Relaxed structures from a DFT study of these cases:
- MoO2Br2 adsorbed on a full inhibitor layer of acetic acid (bound by AcOH + OH* → C2H3O2* + H2O; 5.4 per nm²) on amorphous Al2O3 with 7.2 OH per nm²
- the reaction [C2H3O2]* + MoO2Br2 → Br* + [C2H3O2]MoO2Br* at a full inhibitor layer of acetic acid (bound by AcOH + OH* → C2H3O2* + H2O; 5.4 per nm²) on amorphous Al2O3 with 7.2 OH per nm²
- the reaction O-H* + MoO2Br2 → O-MoO2Br* + HBr at a full inhibitor layer of acetic acid (bound by AcOH + OH* → C2H3O2* + H2O; 5.4 per nm²) on amorphous Al2O3 with 7.2 OH per nm²
- MoO2Br2 adsorbed on a full inhibitor layer of acetic acid (bound by AcOH + OH* → C2H3O2* + H2O; 5.4 per nm²), less one molecule per cell, on amorphous Al2O3 with 7.2 OH per nm²
- the reaction O-H* + MoO2Br2 → O-MoO2Br* + HBr at a full inhibitor layer of acetic acid (bound by AcOH + OH* → C2H3O2* + H2O; 5.4 per nm²), less one molecule per cell, on amorphous Al2O3 with 7.2 OH per nm²
- the reaction [C2H3O2]* + MoO2Br2 → Br* + [C2H3O2]MoO2Br* at a full inhibitor layer of acetic acid (bound by AcOH + OH* → C2H3O2* + H2O; 5.4 per nm²), less one molecule per cell, on amorphous Al2O3 with 7.2 OH per nm²
- the reaction MoO2Br2 → MoO2Br* + Br* at a full inhibitor layer of acetic acid (bound by AcOH + OH* → C2H3O2* + H2O; 5.4 per nm²), less one molecule per cell, on amorphous Al2O3 with 7.2 OH per nm²

They can include metastable forms and reference structures, such as a clean host or a free molecule. Learned potentials proposed many of the starting structures, and made any amorphous part.

A slab (Al36Br2C12H26MoO69), relaxed in r2SCAN+rVV10 with the first 52 atoms held:
146
Lattice="10.3634 0 0 -0.0736 10.699 0 0 0 30" pbc="T T F"
H 0.559 4.656 6
H 9.607 0.713 6.199
H 5.632 10.403 6.731
O 0.467 5.129 6.829
O 9.748 10.666 6.761
H 9.216 6.821 7.071
O 5.081 10.394 7.52
H 5.85 3.325 7.611
H 1.074 0.032 7.696
O 8.667 6.339 7.703
O 9.895 2.857 7.856
O 7.309 9.059 7.923
O 7.394 1.112 8.008
O 5.21 2.731 8.013
O 2.407 3.369 8.13
Al 9.449 4.684 8.081
Al 1.776 5.05 8.104
O 2.843 6.349 8.106
Al 8.641 10.293 8.097
O 1.708 0.529 8.281
Al 1.059 2.227 8.485
Al 5.694 1.061 8.626
O 7.882 4.029 8.639
O 9.609 8.793 8.656
Al 8.473 2.212 8.85
Al 5.698 9.097 8.78
Al 8.071 7.672 8.858
O 3.776 9.044 9.201
Al 3.864 3.176 9.336
O 0.419 4.942 9.326
O 9.387 0.712 9.424
Al 3.141 7.388 9.432
O 4.031 1.361 9.509
O 6.329 7.542 9.528
Al 2.936 10.63 9.5
O 5.972 10.427 9.972
Al 6.879 4.149 10.114
O 0.801 2.328 10.245
O 5.134 4.168 10.174
Al 10.305 8.272 10.16
O 1.593 7.613 10.329
O 9.011 7.104 10.36
O 7.605 2.534 10.503
O 2.728 4.054 10.619
Al 0.226 0.58 10.739
O 4.096 6.629 10.674
Al 0.954 4.024 10.781
O 1.936 10.629 10.955
O 7.274 5.504 11.122
Al 5.875 6.843 11.183
O 9.971 9.604 11.252
Al 4.009 4.947 11.604
Al 5.939 10.115 11.619
Al 8.875 5.876 11.662
O 10.026 4.518 11.904
Al 8.111 1.932 12.096
Al 2.044 7.342 12.092
O 6.398 8.476 12.149
O 9.782 1.331 12.208
O 7.014 0.595 12.505
O 2.43 5.672 12.51
O 5.29 5.932 12.623
O 4.519 10.648 12.573
Al 2.634 10.472 12.694
O 0.428 7.644 12.828
O 4.435 3.635 12.87
O 2.922 8.624 12.968
Al 10.028 9.273 12.968
O 2.407 1.555 13.194
O 7.729 3.289 13.16
O 8.6 5.979 13.425
Al 0.62 1.442 13.555
O 0.864 10.375 13.603
Al 6.064 3.587 13.687
Al 5.763 0.533 13.831
Al 9.403 4.32 13.878
Al 6.899 8.589 13.92
O 8.687 8.557 13.904
Al 3.602 2.513 14.087
Al 2.158 5.317 14.227
Al 9.834 6.983 14.218
O 0.022 2.859 14.326
Al 5.103 6.156 14.341
O 5.366 2.076 14.421
O 0.463 5.498 14.48
O 5.424 7.858 14.625
Al 3.517 8.27 14.666
O 3.403 6.455 14.788
O 6.612 10.122 14.831
O 6.1 4.85 14.936
O 2.78 3.831 14.95
O 3.744 10.095 15.017
O 8.776 1.22 15.575
O 8.72 4.204 15.614
O 1.934 8.325 15.664
O 3.321 1.401 15.772
O 10.232 7.58 15.893
C 3.496 0.195 16.001
Al 9.572 2.667 16.028
H 2.572 3.74 15.959
Al 7.666 0.104 16.156
Al 7.203 4.714 16.382
C 1.045 7.757 16.361
O 7.478 6.599 16.644
H 8.415 6.87 16.621
O 6.534 2.995 16.691
O 0.782 2.276 16.804
O 8.41 9.607 17.127
O 6.4 0.859 17.225
C 3.297 10.348 17.374
C 6.156 2.09 17.464
O 2.39 3.648 17.451
H 1.726 6.153 17.501
H 3.917 9.463 17.511
H 2.246 10.093 17.542
C 1.593 2.722 17.687
Br 4.86 5.73 17.651
C 1.369 7.176 17.687
O 0.142 9.736 17.885
O 9.023 2.881 17.988
H 3.654 0.412 18.093
C 9.31 9.891 18.055
O 7.769 4.702 18.212
H 2.172 7.72 18.177
H 0.481 7.134 18.312
H 4.393 2.788 18.376
Mo 6.912 7.043 18.633
O 6.182 8.552 18.558
C 5.374 2.414 18.691
C 8.533 3.79 18.693
H 1.2 1.054 18.975
C 1.562 2.079 19.042
O 8.546 7.32 19.004
H 8.701 0.823 19.201
H 5.837 3.245 19.225
H 5.274 1.543 19.333
C 8.76 10.445 19.342
H 2.534 2.135 19.527
H 7.788 10.013 19.572
H 0.858 2.645 19.655
C 8.823 3.848 20.157
H 9.467 10.283 20.153
H 9.545 4.651 20.33
H 9.236 2.907 20.508
H 7.926 4.116 20.712
Br 6.158 6.278 20.857

A slab (Al36C12H26O67), relaxed in r2SCAN+rVV10 with the first 52 atoms held:
141
Lattice="10.3634 0 0 -0.0736 10.699 0 0 0 27.5" pbc="T T F"
H 0.559 4.656 6
H 9.607 0.713 6.199
H 5.632 10.403 6.731
O 0.467 5.129 6.829
O 9.748 10.666 6.761
H 9.216 6.821 7.071
O 5.081 10.394 7.52
H 5.85 3.325 7.611
H 1.074 0.032 7.696
O 8.667 6.339 7.703
O 9.895 2.857 7.856
O 7.309 9.059 7.923
O 7.394 1.112 8.008
O 5.21 2.731 8.013
O 2.407 3.369 8.13
Al 9.449 4.684 8.081
Al 1.776 5.05 8.104
O 2.843 6.349 8.106
Al 8.641 10.293 8.097
O 1.708 0.529 8.281
Al 1.059 2.227 8.485
Al 5.694 1.061 8.626
O 7.882 4.029 8.639
O 9.609 8.793 8.656
Al 8.473 2.212 8.85
Al 5.698 9.097 8.78
Al 8.071 7.672 8.858
O 3.776 9.044 9.201
Al 3.864 3.176 9.336
O 0.419 4.942 9.326
O 9.387 0.712 9.424
Al 3.141 7.388 9.432
O 4.031 1.361 9.509
O 6.329 7.542 9.528
Al 2.936 10.63 9.5
O 5.972 10.427 9.972
Al 6.879 4.149 10.114
O 0.801 2.328 10.245
O 5.134 4.168 10.174
Al 10.305 8.272 10.16
O 1.593 7.613 10.329
O 9.011 7.104 10.36
O 7.605 2.534 10.503
O 2.728 4.054 10.619
Al 0.226 0.58 10.739
O 4.096 6.629 10.674
Al 0.954 4.024 10.781
O 1.936 10.629 10.955
O 7.274 5.504 11.122
Al 5.875 6.843 11.183
O 9.971 9.604 11.252
Al 4.009 4.947 11.604
Al 5.897 10.147 11.626
Al 8.89 5.903 11.665
O 10.036 4.523 11.903
Al 8.075 1.895 12.082
Al 2.008 7.332 12.112
O 6.406 8.497 12.127
O 9.74 1.281 12.241
O 6.912 0.641 12.522
O 2.437 5.675 12.547
O 5.284 5.943 12.629
O 4.464 10.63 12.572
Al 2.58 10.481 12.681
O 0.357 7.515 12.777
O 4.424 3.646 12.901
Al 10.079 9.155 12.931
O 2.91 8.617 13.015
O 7.706 3.258 13.137
O 2.353 1.487 13.318
O 8.597 5.94 13.403
O 0.894 10.257 13.561
Al 0.447 1.276 13.73
Al 6.063 3.566 13.707
Al 9.465 4.309 13.771
Al 5.66 0.485 13.924
Al 6.951 8.606 13.861
O 8.726 8.596 13.934
Al 3.561 2.523 14.071
O 0.156 2.927 14.242
Al 2.121 5.39 14.267
Al 5.092 6.176 14.339
Al 9.686 6.965 14.434
O 5.341 2.089 14.481
O 0.426 5.532 14.604
O 5.484 7.885 14.591
Al 3.667 8.353 14.644
O 3.412 6.507 14.83
O 6.808 10.172 14.754
O 2.721 3.845 14.959
O 6.103 4.874 14.955
O 4.151 10.271 15.065
O 9.564 0.929 15.287
O 8.657 3.997 15.466
H 2.084 3.505 15.645
O 0.405 8.018 15.554
O 8.347 6.72 15.814
Al 8.136 10.653 15.826
O 3.303 1.42 15.881
Al 9.748 2.672 15.917
Al 7.523 5.157 16.021
O 2.479 8.643 15.979
C 3.793 0.31 16.081
H 8.237 7.517 16.369
C 1.341 8.214 16.354
O 0.886 3.219 16.798
O 8.329 9.204 16.882
O 7.252 1 16.965
O 5.444 6.543 17.276
H 2.819 5.201 17.488
H 4.23 9.473 17.507
C 3.982 10.529 17.469
O 8.879 2.39 17.568
C 0.923 4.225 17.659
O 6.929 4.934 17.69
H 4.919 0.407 17.814
C 7.799 1.812 17.798
C 1.155 8.002 17.819
O 10.319 4.89 17.98
C 5.938 5.715 18.038
H 0.49 7.156 17.997
H 3.208 0.063 18.112
H 2.909 3.603 18.223
C 2.312 4.515 18.177
H 0.711 8.905 18.247
C 8.565 9.299 18.186
H 2.12 7.837 18.295
H 8.555 7.174 18.556
O 9.063 10.286 18.693
H 6.035 2.253 18.884
H 7.051 8.012 18.913
C 8.139 8.094 18.974
C 7.088 2.055 19.085
H 2.251 4.995 19.151
C 5.469 5.53 19.454
H 7.538 2.89 19.613
H 5.042 4.532 19.566
H 7.158 1.145 19.685
H 4.722 6.276 19.712
H 8.447 8.2 20.011
H 6.323 5.59 20.13

A slab (Al36C12H26O67), relaxed in r2SCAN+rVV10 with the first 52 atoms held:
141
Lattice="10.3634 0 0 -0.0736 10.699 0 0 0 27.5" pbc="T T F"
H 0.559 4.656 6
H 9.607 0.713 6.199
H 5.632 10.403 6.731
O 0.467 5.129 6.829
O 9.748 10.666 6.761
H 9.216 6.821 7.071
O 5.081 10.394 7.52
H 5.85 3.325 7.611
H 1.074 0.032 7.696
O 8.667 6.339 7.703
O 9.895 2.857 7.856
O 7.309 9.059 7.923
O 7.394 1.112 8.008
O 5.21 2.731 8.013
O 2.407 3.369 8.13
Al 9.449 4.684 8.081
Al 1.776 5.05 8.104
O 2.843 6.349 8.106
Al 8.641 10.293 8.097
O 1.708 0.529 8.281
Al 1.059 2.227 8.485
Al 5.694 1.061 8.626
O 7.882 4.029 8.639
O 9.609 8.793 8.656
Al 8.473 2.212 8.85
Al 5.698 9.097 8.78
Al 8.071 7.672 8.858
O 3.776 9.044 9.201
Al 3.864 3.176 9.336
O 0.419 4.942 9.326
O 9.387 0.712 9.424
Al 3.141 7.388 9.432
O 4.031 1.361 9.509
O 6.329 7.542 9.528
Al 2.936 10.63 9.5
O 5.972 10.427 9.972
Al 6.879 4.149 10.114
O 0.801 2.328 10.245
O 5.134 4.168 10.174
Al 10.305 8.272 10.16
O 1.593 7.613 10.329
O 9.011 7.104 10.36
O 7.605 2.534 10.503
O 2.728 4.054 10.619
Al 0.226 0.58 10.739
O 4.096 6.629 10.674
Al 0.954 4.024 10.781
O 1.936 10.629 10.955
O 7.274 5.504 11.122
Al 5.875 6.843 11.183
O 9.971 9.604 11.252
Al 4.009 4.947 11.604
Al 5.894 10.151 11.625
Al 8.89 5.906 11.67
O 10.037 4.527 11.906
Al 8.075 1.896 12.085
Al 2.004 7.33 12.116
O 6.407 8.5 12.12
O 9.738 1.283 12.235
O 6.907 0.644 12.524
O 2.442 5.676 12.549
O 5.286 5.941 12.626
O 4.462 10.622 12.575
Al 2.578 10.475 12.684
O 0.343 7.507 12.761
O 4.425 3.642 12.897
Al 10.075 9.15 12.932
O 2.9 8.613 13.034
O 7.709 3.251 13.153
O 2.356 1.483 13.321
O 8.591 5.936 13.412
O 0.89 10.258 13.547
Al 0.454 1.275 13.716
Al 6.06 3.558 13.703
Al 9.479 4.314 13.778
Al 6.944 8.615 13.849
Al 5.653 0.485 13.925
O 8.718 8.588 13.941
Al 3.555 2.528 14.076
O 0.156 2.924 14.229
Al 2.136 5.387 14.272
Al 5.099 6.176 14.332
Al 9.689 6.958 14.435
O 5.334 2.086 14.486
O 0.437 5.536 14.597
O 5.492 7.884 14.586
Al 3.673 8.355 14.663
O 3.423 6.509 14.83
O 6.8 10.173 14.755
O 6.111 4.87 14.943
O 2.723 3.848 14.955
O 4.141 10.261 15.071
O 9.557 0.917 15.262
O 8.701 4.008 15.5
O 0.449 8.052 15.472
H 2.079 3.542 15.659
Al 8.145 10.636 15.809
O 3.303 1.41 15.9
Al 9.774 2.639 15.899
O 8.429 6.68 15.869
Al 7.517 5.153 16.017
O 2.502 8.6 16.041
C 3.788 0.298 16.094
C 1.389 8.031 16.295
H 8.222 7.505 16.35
O 0.967 3.034 16.728
O 8.346 9.185 16.858
O 7.303 0.976 16.99
O 5.736 6.593 17.17
H 1.752 6.342 17.481
H 4.413 9.516 17.495
C 3.955 10.501 17.482
O 8.898 2.414 17.567
C 1.262 7.32 17.596
O 6.933 4.811 17.689
C 7.838 1.8 17.812
C 1.531 3.104 17.921
C 5.968 5.661 17.946
H 0.221 7.151 17.851
H 4.69 0.527 17.96
H 3.016 10.492 18.033
C 8.683 9.288 18.136
O 2.3 4.007 18.198
H 0.895 1.09 18.404
H 1.787 7.856 18.386
H 8.462 7.181 18.555
O 9.289 10.245 18.581
C 1.195 2.011 18.898
H 6.108 2.321 18.905
H 4.327 4.766 18.915
C 8.204 8.148 18.992
H 7.112 8.184 19.032
C 7.135 2.017 19.108
C 5.164 5.419 19.181
H 0.343 2.334 19.5
H 4.742 6.355 19.543
H 2.04 1.853 19.565
H 7.113 1.07 19.652
H 7.635 2.782 19.693
H 5.758 4.934 19.954
H 8.616 8.23 19.994

A slab (Al36Br2C12H26MoO69), relaxed in r2SCAN+rVV10 with the first 52 atoms held:
146
Lattice="10.3634 0 0 -0.0736 10.699 0 0 0 30" pbc="T T F"
H 0.559 4.656 6
H 9.607 0.713 6.199
H 5.632 10.403 6.731
O 0.467 5.129 6.829
O 9.748 10.666 6.761
H 9.216 6.821 7.071
O 5.081 10.394 7.52
H 5.85 3.325 7.611
H 1.074 0.032 7.696
O 8.667 6.339 7.703
O 9.895 2.857 7.856
O 7.309 9.059 7.923
O 7.394 1.112 8.008
O 5.21 2.731 8.013
O 2.407 3.369 8.13
Al 9.449 4.684 8.081
Al 1.776 5.05 8.104
O 2.843 6.349 8.106
Al 8.641 10.293 8.097
O 1.708 0.529 8.281
Al 1.059 2.227 8.485
Al 5.694 1.061 8.626
O 7.882 4.029 8.639
O 9.609 8.793 8.656
Al 8.473 2.212 8.85
Al 5.698 9.097 8.78
Al 8.071 7.672 8.858
O 3.776 9.044 9.201
Al 3.864 3.176 9.336
O 0.419 4.942 9.326
O 9.387 0.712 9.424
Al 3.141 7.388 9.432
O 4.031 1.361 9.509
O 6.329 7.542 9.528
Al 2.936 10.63 9.5
O 5.972 10.427 9.972
Al 6.879 4.149 10.114
O 0.801 2.328 10.245
O 5.134 4.168 10.174
Al 10.305 8.272 10.16
O 1.593 7.613 10.329
O 9.011 7.104 10.36
O 7.605 2.534 10.503
O 2.728 4.054 10.619
Al 0.226 0.58 10.739
O 4.096 6.629 10.674
Al 0.954 4.024 10.781
O 1.936 10.629 10.955
O 7.274 5.504 11.122
Al 5.875 6.843 11.183
O 9.971 9.604 11.252
Al 4.009 4.947 11.604
Al 5.9 10.135 11.624
Al 8.891 5.885 11.656
O 10.042 4.496 11.934
Al 8.069 1.891 12.078
O 6.387 8.491 12.099
O 9.759 1.343 12.194
Al 2.034 7.388 12.155
O 6.945 0.608 12.54
O 2.42 5.704 12.547
O 5.292 5.904 12.617
O 4.473 10.652 12.579
Al 2.617 10.423 12.686
O 4.428 3.634 12.86
O 0.391 7.574 12.869
Al 10.057 9.203 12.962
O 2.385 1.555 13.129
O 7.724 3.254 13.14
O 2.929 8.637 13.083
O 8.567 5.939 13.382
Al 0.626 1.418 13.486
O 0.846 10.369 13.596
Al 6.065 3.567 13.676
Al 9.367 4.321 13.826
Al 5.652 0.496 13.904
Al 6.908 8.604 13.85
O 8.663 8.594 13.851
Al 3.568 2.538 14.011
Al 2.061 5.452 14.259
Al 5.073 6.146 14.327
O 5.333 2.093 14.442
O -0.008 2.778 14.374
Al 9.6 6.991 14.425
O 5.468 7.844 14.511
O 0.354 5.517 14.616
O 2.617 3.847 14.842
O 6.624 10.115 14.815
O 6.051 4.8 14.945
O 3.396 6.454 14.877
Al 3.709 8.296 14.974
O 3.961 10.279 15.166
H 2.04 3.504 15.542
O 8.505 4.062 15.525
O 3.142 1.541 15.657
O 2.087 8.619 15.725
O 8.205 6.76 15.769
O -0.008 8.005 15.785
O 8.817 1.033 15.88
Al 9.421 2.614 15.891
C 3.444 0.382 16.007
Al 7.326 5.259 16.164
Al 7.529 0.009 16.258
H 8.185 7.501 16.396
C 1.079 8.235 16.362
O 5.8 6.327 16.814
O 6.147 1.028 16.933
O 4.332 8.001 16.882
H 4.302 2.7 17.288
O 7.738 9.3 17.301
C 3.129 0 17.409
C 5.047 7.131 17.441
H 2.046 0.041 17.541
C 6.288 2.031 17.682
Br 0.461 3.19 17.683
H 3.453 9.73 17.675
O 7.733 4.828 17.942
C 1.113 8.086 17.85
C 5.111 2.892 17.986
H 5.385 3.947 17.965
H 3.541 0.771 18.058
H 0.563 7.186 18.128
O 7.434 2.278 18.178
H 2.133 8.052 18.22
H 0.592 8.942 18.291
C 7.423 9.242 18.591
H 8.12 7.205 18.714
C 4.934 6.997 18.935
H 4.782 2.679 19.008
O 6.684 10.036 19.142
O 9.674 0.466 19.188
H 3.974 6.521 19.155
H 5.728 6.375 19.341
C 8.085 8.111 19.318
Mo 8.13 3.838 19.369
H 4.934 7.981 19.404
H 9.116 8.408 19.517
C 9.241 0.993 20.179
O 8.88 2.292 20.236
O 6.775 4.064 20.322
H 7.587 7.917 20.264
Br 9.749 5.306 20.466
C 9.016 0.306 21.493
H 9.51 10.078 21.532
H 7.95 0.073 21.559
H 9.274 0.957 22.327

A slab (Al36Br2C10H24MoO68), relaxed in r2SCAN+rVV10 with the first 52 atoms held:
141
Lattice="10.3634 0 0 -0.0736 10.699 0 0 0 30" pbc="T T F"
H 0.559 4.656 6
H 9.607 0.713 6.199
H 5.632 10.403 6.731
O 0.467 5.129 6.829
O 9.748 10.666 6.761
H 9.216 6.821 7.071
O 5.081 10.394 7.52
H 5.85 3.325 7.611
H 1.074 0.032 7.696
O 8.667 6.339 7.703
O 9.895 2.857 7.856
O 7.309 9.059 7.923
O 7.394 1.112 8.008
O 5.21 2.731 8.013
O 2.407 3.369 8.13
Al 9.449 4.684 8.081
Al 1.776 5.05 8.104
O 2.843 6.349 8.106
Al 8.641 10.293 8.097
O 1.708 0.529 8.281
Al 1.059 2.227 8.485
Al 5.694 1.061 8.626
O 7.882 4.029 8.639
O 9.609 8.793 8.656
Al 8.473 2.212 8.85
Al 5.698 9.097 8.78
Al 8.071 7.672 8.858
O 3.776 9.044 9.201
Al 3.864 3.176 9.336
O 0.419 4.942 9.326
O 9.387 0.712 9.424
Al 3.141 7.388 9.432
O 4.031 1.361 9.509
O 6.329 7.542 9.528
Al 2.936 10.63 9.5
O 5.972 10.427 9.972
Al 6.879 4.149 10.114
O 0.801 2.328 10.245
O 5.134 4.168 10.174
Al 10.305 8.272 10.16
O 1.593 7.613 10.329
O 9.011 7.104 10.36
O 7.605 2.534 10.503
O 2.728 4.054 10.619
Al 0.226 0.58 10.739
O 4.096 6.629 10.674
Al 0.954 4.024 10.781
O 1.936 10.629 10.955
O 7.274 5.504 11.122
Al 5.875 6.843 11.183
O 9.971 9.604 11.252
Al 4.009 4.947 11.604
Al 5.892 10.172 11.634
Al 8.89 5.906 11.678
O 10.038 4.509 11.925
Al 8.07 1.859 12.103
Al 1.978 7.298 12.1
O 6.372 8.487 12.119
O 9.755 1.263 12.293
O 4.41 10.601 12.5
O 6.838 0.681 12.557
O 2.435 5.66 12.559
O 5.28 5.942 12.621
O 0.306 7.483 12.746
Al 2.569 10.4 12.673
O 4.525 3.638 12.808
Al 10.044 9.142 12.92
O 2.887 8.532 13.014
O 2.339 1.439 13.226
O 7.71 3.206 13.208
O 8.569 5.915 13.424
O 0.898 10.178 13.576
Al 3.51 2.579 13.773
Al 6.064 3.455 13.775
Al 9.483 4.297 13.788
Al 6.909 8.54 13.836
Al 0.48 1.176 13.863
O 8.69 8.585 13.924
Al 5.435 0.378 14.001
O 0.18 2.88 14.344
Al 2.108 5.407 14.292
Al 5.087 6.115 14.311
Al 9.68 6.966 14.425
O 5.115 2.035 14.505
O 0.402 5.515 14.576
O 5.499 7.785 14.648
H 1.526 3.329 14.676
O 2.501 3.716 14.709
Al 3.641 8.313 14.665
O 6.675 10.084 14.687
O 3.435 6.425 14.87
O 4.022 10.131 14.936
O 6.083 4.819 15.013
O 9.338 0.882 15.207
O 8.696 4.003 15.484
O 0.395 8.006 15.539
H 3.342 10.585 15.464
O 1.758 1.018 15.758
O 8.326 6.743 15.808
Al 7.957 10.582 15.761
Al 9.564 2.529 15.943
Al 7.554 5.164 15.996
O 2.487 8.533 16.062
H 8.246 7.524 16.392
C 1.268 8.374 16.361
O 6.955 0.917 16.796
C 1.681 1.753 16.769
O 8.187 9.216 16.908
O 0.67 2.504 17.013
H 3.562 1.063 17.539
O 8.454 2.4 17.475
C 7.4 1.749 17.657
C 2.808 1.819 17.75
H 3.258 2.813 17.677
O 7.047 5.094 17.73
O 1.278 5.541 17.746
C 0.883 8.717 17.758
H 0.508 9.744 17.769
H 0.09 8.063 18.105
C 8.226 9.44 18.222
O 9.155 5.083 18.34
H 1.742 8.647 18.421
H 6.943 7.745 18.575
C 7.946 5.108 18.657
O 8.649 10.474 18.696
H 2.427 1.717 18.767
H 6.023 2.892 18.789
C 6.598 1.967 18.894
H 5.911 1.141 19.054
C 7.742 8.301 19.065
H 8.589 7.632 19.238
Mo 0.767 5.149 19.308
H 7.277 2.068 19.738
H 7.418 8.673 20.034
C 7.48 5.159 20.07
H 6.436 5.455 20.126
O 0.247 6.546 20.102
Br 10.339 3.001 20.283
Br 2.992 4.832 20.307
H 7.604 4.165 20.504
H 8.116 5.828 20.651

A slab (Al36Br2C10H24MoO68), relaxed in r2SCAN+rVV10 with the first 52 atoms held:
141
Lattice="10.3634 0 0 -0.0736 10.699 0 0 0 30" pbc="T T F"
H 0.559 4.656 6
H 9.607 0.713 6.199
H 5.632 10.403 6.731
O 0.467 5.129 6.829
O 9.748 10.666 6.761
H 9.216 6.821 7.071
O 5.081 10.394 7.52
H 5.85 3.325 7.611
H 1.074 0.032 7.696
O 8.667 6.339 7.703
O 9.895 2.857 7.856
O 7.309 9.059 7.923
O 7.394 1.112 8.008
O 5.21 2.731 8.013
O 2.407 3.369 8.13
Al 9.449 4.684 8.081
Al 1.776 5.05 8.104
O 2.843 6.349 8.106
Al 8.641 10.293 8.097
O 1.708 0.529 8.281
Al 1.059 2.227 8.485
Al 5.694 1.061 8.626
O 7.882 4.029 8.639
O 9.609 8.793 8.656
Al 8.473 2.212 8.85
Al 5.698 9.097 8.78
Al 8.071 7.672 8.858
O 3.776 9.044 9.201
Al 3.864 3.176 9.336
O 0.419 4.942 9.326
O 9.387 0.712 9.424
Al 3.141 7.388 9.432
O 4.031 1.361 9.509
O 6.329 7.542 9.528
Al 2.936 10.63 9.5
O 5.972 10.427 9.972
Al 6.879 4.149 10.114
O 0.801 2.328 10.245
O 5.134 4.168 10.174
Al 10.305 8.272 10.16
O 1.593 7.613 10.329
O 9.011 7.104 10.36
O 7.605 2.534 10.503
O 2.728 4.054 10.619
Al 0.226 0.58 10.739
O 4.096 6.629 10.674
Al 0.954 4.024 10.781
O 1.936 10.629 10.955
O 7.274 5.504 11.122
Al 5.875 6.843 11.183
O 9.971 9.604 11.252
Al 4.009 4.947 11.604
Al 5.891 10.172 11.634
Al 8.89 5.903 11.679
O 10.041 4.508 11.929
Al 8.071 1.858 12.105
Al 1.978 7.3 12.1
O 6.368 8.487 12.117
O 9.758 1.264 12.297
O 4.409 10.605 12.498
O 6.84 0.68 12.557
O 2.436 5.66 12.556
O 5.28 5.942 12.62
Al 2.568 10.402 12.673
O 4.524 3.639 12.809
O 0.31 7.488 12.752
Al 10.042 9.146 12.92
O 2.888 8.534 13.01
O 2.338 1.439 13.229
O 7.712 3.203 13.213
O 8.572 5.913 13.423
O 0.898 10.177 13.58
Al 3.511 2.578 13.773
Al 6.064 3.455 13.774
Al 9.487 4.297 13.796
Al 6.906 8.538 13.834
Al 0.482 1.176 13.873
O 8.686 8.585 13.916
Al 5.435 0.379 13.999
Al 2.109 5.404 14.287
Al 5.085 6.115 14.31
O 0.176 2.875 14.365
Al 9.678 6.972 14.422
O 5.117 2.035 14.503
O 0.405 5.521 14.574
O 5.496 7.784 14.647
H 1.535 3.324 14.698
O 2.505 3.715 14.712
Al 3.639 8.314 14.661
O 6.669 10.079 14.686
O 3.432 6.427 14.869
O 4.02 10.132 14.932
O 6.084 4.82 15.007
O 9.323 0.873 15.212
O 8.701 4.011 15.495
H 3.342 10.588 15.461
O 0.362 8.026 15.56
O 1.755 1.007 15.758
O 8.322 6.751 15.799
Al 7.941 10.577 15.771
Al 9.541 2.519 15.952
Al 7.553 5.173 15.992
O 2.468 8.545 16.043
H 8.25 7.526 16.392
C 1.247 8.429 16.352
O 6.933 0.91 16.797
C 1.629 1.672 16.814
O 8.165 9.209 16.919
O 0.609 2.405 17.063
O 8.411 2.413 17.476
H 3.475 0.932 17.625
C 7.366 1.748 17.659
O 7.024 5.102 17.71
C 0.871 8.861 17.729
H 0.399 9.845 17.668
Br 1.664 5.453 17.813
C 2.704 1.666 17.852
H 3.144 2.666 17.882
H 0.149 8.167 18.152
C 8.207 9.433 18.233
O 9.099 5.148 18.446
H 1.749 8.921 18.366
H 6.903 7.766 18.623
C 7.869 5.089 18.684
O 8.615 10.474 18.705
H 2.273 1.486 18.838
H 5.959 2.861 18.773
C 6.56 1.956 18.893
H 5.896 1.113 19.061
C 7.747 8.284 19.078
H 8.576 7.577 19.173
H 7.233 2.09 19.737
Mo 0.413 4.724 19.844
O 9.94 3.291 20.148
H 6.229 5.009 20.052
C 7.314 5.042 20.067
H 7.495 8.638 20.074
H 7.723 4.176 20.588
H 7.664 5.915 20.619
O 10.164 5.948 20.83
Br 2.525 4.186 20.974
